Relaxed structures: Pnma InSbS3(001) on F-43m CdTe(111)B

4 cells of InSbS3(001) on 8 of CdTe(111)B, with [100] along [10-1]; the film is strained by +4.4% and −0.9% in the plane and −1.4% along its normal. The learned potential PET-MAD placed the film on the substrate, for up to three pairs of terminations. DFT then relaxed up to 6 Å on each side of the interface, with the rest of the substrate held and the rest of the film rigid, and the same atoms of each slab alone.

The interface (48 Cd, 24 In, 72 S, 24 Sb and 48 Te atoms), relaxed in r2SCAN+rVV10:
216
Lattice="9.2304 0 0 0 15.9876 0 0 0 53.76" pbc="T T F"
Te 6.928 1.641 6.832
Cd 2.305 4.221 6.809
Te 4.873 5.19 6.827
Te 8.969 5.186 6.822
Cd 0.197 7.893 6.808
Cd 4.438 7.9 6.808
Te 2.313 9.635 6.832
Cd 6.921 12.215 6.809
Te 0.258 13.184 6.827
Te 4.354 13.179 6.822
Cd 4.812 15.887 6.808
Cd 9.053 15.894 6.808
Te 2.317 1.34 6.857
Te 6.932 9.334 6.857
Cd 9.219 5.322 9.649
Cd 4.603 13.316 9.649
Cd 2.31 1.333 9.701
Cd 6.924 1.347 9.655
Cd 4.63 5.322 9.652
Cd 2.309 9.341 9.655
Cd 6.925 9.326 9.701
Cd 0.015 13.316 9.652
Te 0 2.665 10.624
Te 4.615 2.665 10.624
Te 2.308 6.661 10.624
Te 6.923 6.661 10.624
Te 0 10.658 10.624
Te 4.615 10.658 10.624
Te 2.308 14.655 10.624
Te 6.923 14.655 10.624
Cd 0 2.665 13.45
Cd 4.615 2.665 13.45
Cd 2.308 6.661 13.45
Cd 6.923 6.661 13.45
Cd 0 10.658 13.45
Cd 4.615 10.658 13.45
Cd 2.308 14.655 13.45
Cd 6.923 14.655 13.45
Te 0 0 14.392
Te 4.615 0 14.392
Te 2.308 3.997 14.392
Te 6.923 3.997 14.392
Te 0 7.994 14.392
Te 4.615 7.994 14.392
Te 2.308 11.991 14.392
Te 6.923 11.991 14.392
Cd 0 0 17.218
Cd 4.615 0 17.218
Cd 2.308 3.997 17.218
Cd 6.923 3.997 17.218
Cd 0 7.994 17.218
Cd 4.615 7.994 17.218
Cd 2.308 11.991 17.218
Cd 6.923 11.991 17.218
Te 2.308 1.332 18.16
Te 6.923 1.332 18.16
Te 0 5.329 18.16
Te 4.615 5.329 18.16
Te 2.308 9.326 18.16
Te 6.923 9.326 18.16
Te 0 13.323 18.16
Te 4.615 13.323 18.16
Cd 2.308 1.332 20.986
Cd 6.923 1.332 20.986
Cd 0 5.329 20.986
Cd 4.615 5.329 20.986
Cd 2.308 9.326 20.986
Cd 6.923 9.326 20.986
Cd 0 13.323 20.986
Cd 4.615 13.323 20.986
Te 4.631 2.655 21.786
Te 4.631 10.649 21.786
Te 2.303 6.674 21.923
Te 6.915 6.655 21.946
Te 6.915 14.649 21.946
Te 2.303 14.668 21.923
Te 9.224 2.663 22.015
Te 9.224 10.656 22.015
Cd 4.755 2.369 24.521
Cd 4.757 10.363 24.522
Cd 6.723 6.64 24.774
Cd 2.344 6.776 24.765
Cd 6.723 14.634 24.775
Cd 2.343 14.77 24.765
Cd 0.016 2.454 24.879
Cd 0.015 10.448 24.879
Te 2.43 3.96 25.373
Te 2.429 11.953 25.37
Te 6.898 3.955 25.819
Te 9.12 7.828 25.81
Te 6.898 11.949 25.823
Te 9.12 15.822 25.81
Te 4.567 7.983 25.953
Te 4.566 15.977 25.953
Cd 4.469 3.938 27.247
Cd 4.466 11.933 27.247
S 1.372 1.884 28.518
S 1.364 5.853 28.534
S 1.372 9.88 28.518
S 1.365 13.847 28.532
Sb 9.139 7.873 29.039
Sb 9.138 15.866 29.039
Sb 9.045 3.873 29.472
Sb 9.045 11.869 29.471
S 4.256 3.869 29.705
S 4.422 7.851 29.697
S 4.256 11.863 29.705
S 4.423 15.845 29.696
In 2.891 1.741 30.584
In 2.881 5.985 30.606
In 2.891 9.735 30.585
In 2.881 13.978 30.606
S 7.436 1.925 30.95
S 7.436 9.92 30.95
S 7.44 5.805 30.951
S 7.439 13.799 30.95
S 1.118 7.872 31.408
S 1.118 15.866 31.408
S 1.175 3.867 31.518
S 1.174 11.861 31.517
In 5.721 3.867 31.827
In 5.72 11.86 31.827
In 5.625 7.863 31.896
In 5.624 15.856 31.896
S 4.262 1.911 32.724
S 4.265 5.821 32.736
S 4.261 9.905 32.724
S 4.265 13.814 32.736
Sb 8.719 1.876 33.102
Sb 8.716 5.849 33.11
Sb 8.72 9.87 33.102
Sb 8.715 13.842 33.109
S 7.225 3.867 33.895
S 7.225 7.863 33.895
S 7.225 11.86 33.895
S 7.225 15.857 33.895
S 2.605 3.864 35.101
S 2.605 7.861 35.101
S 2.605 11.858 35.101
S 2.605 15.855 35.101
Sb 4.095 1.856 35.874
Sb 4.095 5.853 35.874
Sb 4.095 9.85 35.874
Sb 4.095 13.847 35.874
S 8.921 1.871 36.254
S 8.921 5.867 36.254
S 8.921 9.864 36.254
S 8.921 13.861 36.254
In 1.082 3.87 37.175
In 1.082 7.867 37.175
In 1.082 11.864 37.175
In 1.082 15.861 37.175
S 5.777 3.848 37.518
S 5.777 7.845 37.518
S 5.777 11.842 37.518
S 5.777 15.839 37.518
S 2.845 1.863 38.048
S 2.845 5.86 38.048
S 2.845 9.856 38.048
S 2.845 13.853 38.048
In 7.546 1.844 38.391
In 7.546 5.841 38.391
In 7.546 9.838 38.391
In 7.546 13.835 38.391
S 8.933 3.84 39.311
S 8.933 7.837 39.311
S 8.933 11.834 39.311
S 8.933 15.831 39.311
Sb 4.529 3.847 39.689
Sb 4.529 7.844 39.689
Sb 4.529 11.841 39.689
Sb 4.529 15.837 39.689
S 6.023 1.848 40.465
S 6.023 5.844 40.465
S 6.023 9.841 40.465
S 6.023 13.838 40.465
S 1.411 1.855 41.673
S 1.411 5.851 41.673
S 1.411 9.848 41.673
S 1.411 13.845 41.673
Sb 9.117 3.854 42.431
Sb 9.117 7.851 42.431
Sb 9.117 11.848 42.431
Sb 9.117 15.845 42.431
S 4.398 3.835 42.842
S 4.398 7.831 42.842
S 4.398 11.828 42.842
S 4.398 15.825 42.842
In 2.998 1.834 43.685
In 2.998 5.831 43.685
In 2.998 9.828 43.685
In 2.998 13.824 43.685
S 7.444 1.844 44.025
S 7.444 5.84 44.025
S 7.444 9.837 44.025
S 7.444 13.834 44.025
S 1.165 3.855 44.569
S 1.165 7.852 44.569
S 1.165 11.849 44.569
S 1.165 15.846 44.569
In 5.569 3.835 45.12
In 5.569 7.832 45.12
In 5.569 11.828 45.12
In 5.569 15.825 45.12
S 4.17 1.839 45.925
S 4.17 5.835 45.925
S 4.17 9.832 45.925
S 4.17 13.829 45.925
Sb 8.778 1.815 46.068
Sb 8.778 5.812 46.068
Sb 8.778 9.809 46.068
Sb 8.778 13.806 46.068
S 7.319 3.838 46.967
S 7.319 7.835 46.967
S 7.319 11.831 46.967
S 7.319 15.828 46.967

The strained slab of Pnma InSbS3(001) alone (24 In, 72 S and 24 Sb atoms), relaxed in r2SCAN+rVV10:
120
Lattice="9.2304 0 0 0 15.9876 0 0 0 32" pbc="T T F"
S 1.334 1.87 6.785
S 1.337 5.868 6.794
S 1.333 9.864 6.782
S 1.337 13.859 6.794
Sb 9.124 3.873 7.705
Sb 9.122 7.877 7.704
Sb 9.123 11.867 7.704
Sb 9.123 15.869 7.705
S 4.475 3.861 7.849
S 4.474 7.872 7.85
S 4.475 15.865 7.849
S 4.473 11.856 7.851
In 3.062 1.869 8.675
In 3.083 5.867 8.655
In 3.059 9.864 8.674
In 3.081 13.862 8.658
S 7.485 1.866 9.21
S 7.485 5.864 9.212
S 7.482 9.86 9.207
S 7.486 13.856 9.213
S 1.225 3.856 9.738
S 1.223 7.876 9.738
S 1.223 11.851 9.739
S 1.225 15.869 9.738
In 5.654 3.87 10.088
In 5.653 7.866 10.088
In 5.652 11.863 10.089
In 5.654 15.859 10.088
S 4.259 1.87 10.944
S 4.249 5.867 10.935
S 4.256 9.864 10.944
S 4.25 13.861 10.937
Sb 8.761 9.861 11.348
Sb 8.761 1.868 11.352
Sb 8.743 5.865 11.371
Sb 8.742 13.858 11.372
S 7.234 3.866 12.115
S 7.234 7.863 12.115
S 7.234 11.86 12.115
S 7.234 15.857 12.115
S 2.614 3.863 13.321
S 2.614 7.86 13.321
S 2.614 11.857 13.321
S 2.614 15.854 13.321
Sb 4.104 1.856 14.094
Sb 4.104 5.853 14.094
Sb 4.104 9.85 14.094
Sb 4.104 13.847 14.094
S 8.931 1.87 14.473
S 8.931 5.867 14.473
S 8.931 9.864 14.473
S 8.931 13.861 14.473
In 1.091 3.87 15.394
In 1.091 7.867 15.394
In 1.091 11.864 15.394
In 1.091 15.861 15.394
S 5.787 3.848 15.738
S 5.787 7.845 15.738
S 5.787 11.842 15.738
S 5.787 15.839 15.738
S 2.854 1.862 16.268
S 2.854 5.859 16.268
S 2.854 9.856 16.268
S 2.854 13.853 16.268
In 7.555 1.843 16.611
In 7.555 5.84 16.611
In 7.555 9.837 16.611
In 7.555 13.834 16.611
S 8.943 3.84 17.531
S 8.943 7.837 17.531
S 8.943 11.833 17.531
S 8.943 15.83 17.531
Sb 4.538 3.846 17.909
Sb 4.538 7.843 17.909
Sb 4.538 11.84 17.909
Sb 4.538 15.837 17.909
S 6.033 1.847 18.685
S 6.033 5.844 18.685
S 6.033 9.841 18.685
S 6.033 13.838 18.685
S 1.42 1.854 19.892
S 1.42 5.851 19.892
S 1.42 9.848 19.892
S 1.42 13.845 19.892
Sb 9.126 3.853 20.651
Sb 9.126 7.85 20.651
Sb 9.126 11.847 20.651
Sb 9.126 15.844 20.651
S 4.407 3.834 21.062
S 4.407 7.831 21.062
S 4.407 11.828 21.062
S 4.407 15.825 21.062
In 3.007 1.833 21.904
In 3.007 5.83 21.904
In 3.007 9.827 21.904
In 3.007 13.824 21.904
S 7.453 1.843 22.244
S 7.453 5.84 22.244
S 7.453 9.837 22.244
S 7.453 13.834 22.244
S 1.174 3.855 22.789
S 1.174 7.851 22.789
S 1.174 11.848 22.789
S 1.174 15.845 22.789
In 5.578 3.834 23.34
In 5.578 7.831 23.34
In 5.578 11.828 23.34
In 5.578 15.825 23.34
S 4.179 1.838 24.145
S 4.179 5.835 24.145
S 4.179 9.832 24.145
S 4.179 13.829 24.145
Sb 8.787 1.815 24.288
Sb 8.787 5.812 24.288
Sb 8.787 9.809 24.288
Sb 8.787 13.806 24.288
S 7.329 3.837 25.187
S 7.329 7.834 25.187
S 7.329 11.831 25.187
S 7.329 15.828 25.187

The interface (48 Cd, 24 In, 72 S, 24 Sb and 48 Te atoms), relaxed in r2SCAN+rVV10:
216
Lattice="9.2304 0 0 0 15.9876 0 0 0 56" pbc="T T F"
Te 2.315 3.997 6.551
Te 6.93 11.991 6.551
Cd 2.31 1.56 8.239
Cd 0.207 5.221 8.247
Cd 4.422 5.212 8.245
Cd 6.926 9.554 8.239
Cd 4.823 13.214 8.247
Cd 9.037 13.206 8.245
Te 6.926 6.665 8.902
Te 2.311 14.659 8.902
Cd 6.931 1.343 9.355
Cd 2.316 9.337 9.355
Te 0.034 2.684 9.563
Te 4.593 2.676 9.565
Te 2.314 6.642 9.562
Te 4.649 10.678 9.563
Te 9.208 10.67 9.565
Te 6.929 14.635 9.562
Cd 0 2.665 12.334
Cd 4.615 2.665 12.334
Cd 2.308 6.661 12.334
Cd 6.923 6.661 12.334
Cd 0 10.658 12.334
Cd 4.615 10.658 12.334
Cd 2.308 14.655 12.334
Cd 6.923 14.655 12.334
Te 0 0 13.276
Te 4.615 0 13.276
Te 2.308 3.997 13.276
Te 6.923 3.997 13.276
Te 0 7.994 13.276
Te 4.615 7.994 13.276
Te 2.308 11.991 13.276
Te 6.923 11.991 13.276
Cd 0 0 16.102
Cd 4.615 0 16.102
Cd 2.308 3.997 16.102
Cd 6.923 3.997 16.102
Cd 0 7.994 16.102
Cd 4.615 7.994 16.102
Cd 2.308 11.991 16.102
Cd 6.923 11.991 16.102
Te 2.308 1.332 17.044
Te 6.923 1.332 17.044
Te 0 5.329 17.044
Te 4.615 5.329 17.044
Te 2.308 9.326 17.044
Te 6.923 9.326 17.044
Te 0 13.323 17.044
Te 4.615 13.323 17.044
Cd 2.308 1.332 19.871
Cd 6.923 1.332 19.871
Cd 0 5.329 19.871
Cd 4.615 5.329 19.871
Cd 2.308 9.326 19.871
Cd 6.923 9.326 19.871
Cd 0 13.323 19.871
Cd 4.615 13.323 19.871
Te 0 2.665 20.813
Te 4.615 2.665 20.813
Te 2.308 6.661 20.813
Te 6.923 6.661 20.813
Te 0 10.658 20.813
Te 4.615 10.658 20.813
Te 2.308 14.655 20.813
Te 6.923 14.655 20.813
Cd 0 2.683 23.643
Cd 4.583 2.676 23.645
Cd 2.306 6.605 23.63
Cd 6.906 6.58 23.624
Cd 4.586 10.653 23.631
Cd 9.227 10.679 23.633
Cd 2.356 14.67 23.637
Cd 6.908 14.667 23.634
Te 4.634 7.972 24.523
Te 9.195 7.982 24.479
Te 2.299 12.008 24.485
Te 0.026 0 24.562
Te 6.907 3.952 24.563
Te 6.898 11.972 24.575
Te 4.62 0.027 24.666
Te 2.287 3.967 24.699
Cd 4.106 7.588 27.247
Cd 0.492 7.682 27.2
Cd 2.308 12.022 27.287
Cd 6.804 12.571 27.323
Cd 8.722 15.686 27.299
Cd 6.825 3.908 27.378
Cd 2.245 4.573 27.518
Cd 5.153 15.709 27.451
Te 2.319 9.385 28.312
Te 9.022 5.363 28.512
Te 0.005 13.227 28.46
Te 4.668 5.273 28.6
Te 4.475 13.289 28.579
Te 7.015 1.381 28.655
S 2.173 3.232 31.018
S 2.227 7.174 31.14
S 2.198 11.358 31.114
S 2.196 15.277 31.081
Sb 0.684 1.263 32.001
Sb 0.764 5.224 31.974
Sb 0.739 9.265 32.04
Sb 0.755 13.284 31.994
S 5.363 9.305 32.084
S 5.294 1.284 32.154
S 5.421 5.195 32.167
S 5.393 13.245 32.182
In 4.061 7.25 32.856
In 3.953 15.231 32.938
In 3.872 3.267 32.989
In 3.912 11.273 32.999
S 8.327 3.225 33.489
S 8.397 7.315 33.489
S 8.378 11.211 33.473
S 8.333 15.293 33.516
S 2.051 1.303 34.024
S 2.103 5.132 34.04
S 2.133 9.313 34.025
S 2.106 13.274 34.055
In 6.559 9.255 34.336
In 6.524 1.261 34.384
In 6.487 5.225 34.447
In 6.49 13.282 34.442
S 5.107 7.277 35.174
S 5.149 11.23 35.238
S 5.082 15.275 35.237
S 5.103 3.234 35.261
Sb 0.464 3.243 35.563
Sb 0.439 11.254 35.605
Sb 0.349 7.268 35.707
Sb 0.358 15.28 35.687
S 8.105 1.264 36.41
S 8.105 5.261 36.41
S 8.105 9.258 36.41
S 8.105 13.255 36.41
S 3.484 1.267 37.615
S 3.484 5.264 37.615
S 3.484 9.261 37.615
S 3.484 13.258 37.615
Sb 4.974 3.275 38.388
Sb 4.974 7.272 38.388
Sb 4.974 11.269 38.388
Sb 4.974 15.265 38.388
S 0.571 3.26 38.768
S 0.571 7.257 38.768
S 0.571 11.254 38.768
S 0.571 15.251 38.768
In 1.961 1.261 39.688
In 1.961 5.258 39.688
In 1.961 9.255 39.688
In 1.961 13.251 39.688
S 6.657 1.283 40.032
S 6.657 5.28 40.032
S 6.657 9.277 40.032
S 6.657 13.273 40.032
S 3.725 3.268 40.562
S 3.725 7.265 40.562
S 3.725 11.262 40.562
S 3.725 15.259 40.562
In 8.425 3.287 40.905
In 8.425 7.284 40.905
In 8.425 11.281 40.905
In 8.425 15.278 40.905
S 0.583 1.291 41.825
S 0.583 5.288 41.825
S 0.583 9.285 41.825
S 0.583 13.282 41.825
Sb 5.409 1.284 42.203
Sb 5.409 5.281 42.203
Sb 5.409 9.278 42.203
Sb 5.409 13.275 42.203
S 6.903 3.283 42.979
S 6.903 7.28 42.979
S 6.903 11.277 42.979
S 6.903 15.274 42.979
S 2.29 3.277 44.187
S 2.29 7.273 44.187
S 2.29 11.27 44.187
S 2.29 15.267 44.187
Sb 0.766 1.277 44.945
Sb 0.766 5.274 44.945
Sb 0.766 9.271 44.945
Sb 0.766 13.268 44.945
S 5.278 1.296 45.356
S 5.278 5.293 45.356
S 5.278 9.29 45.356
S 5.278 13.287 45.356
In 3.877 3.297 46.199
In 3.877 7.294 46.199
In 3.877 11.291 46.199
In 3.877 15.288 46.199
S 8.324 3.287 46.539
S 8.324 7.284 46.539
S 8.324 11.281 46.539
S 8.324 15.278 46.539
S 2.045 1.276 47.084
S 2.045 5.273 47.084
S 2.045 9.27 47.084
S 2.045 13.267 47.084
In 6.448 1.296 47.634
In 6.448 5.293 47.634
In 6.448 9.29 47.634
In 6.448 13.287 47.634
S 5.05 3.292 48.439
S 5.05 7.289 48.439
S 5.05 11.286 48.439
S 5.05 15.283 48.439
Sb 0.427 3.316 48.582
Sb 0.427 7.312 48.582
Sb 0.427 11.309 48.582
Sb 0.427 15.306 48.582
S 8.199 1.293 49.481
S 8.199 5.29 49.481
S 8.199 9.287 49.481
S 8.199 13.284 49.481
